Relaxed crystal structures

YP (F-43m), relaxed in HSE06:
{"group": "F-43m", "cell": {"a": 6.283}, "sites": [["Y", "4a", 0, 0, 0], ["P", "4c", 0.25, 0.25, 0.25]]}

ScGa3P4 (P-43m), relaxed in HSE06:
{"group": "P-43m", "cell": {"a": 5.596}, "sites": [["Sc", "1a", 0, 0, 0], ["Ga", "3c", 0, 0.5, 0.5], ["P", "4e", 0.2602, 0.2602, 0.2602]]}

ScP (F-43m), relaxed in HSE06:
{"group": "F-43m", "cell": {"a": 5.923}, "sites": [["Sc", "4a", 0, 0, 0], ["P", "4c", 0.25, 0.25, 0.25]]}

GaP (I-43d), relaxed in HSE06:
{"group": "I-43d", "cell": {"a": 7.795}, "sites": [["Ga", "12a", 0.375, 0, 0.25], ["P", "12b", 0.875, 0, 0.25]]}

BP (I-43d), relaxed in HSE06:
{"group": "I-43d", "cell": {"a": 6.491}, "sites": [["B", "12a", 0.375, 0, 0.25], ["P", "12b", 0.875, 0, 0.25]]}
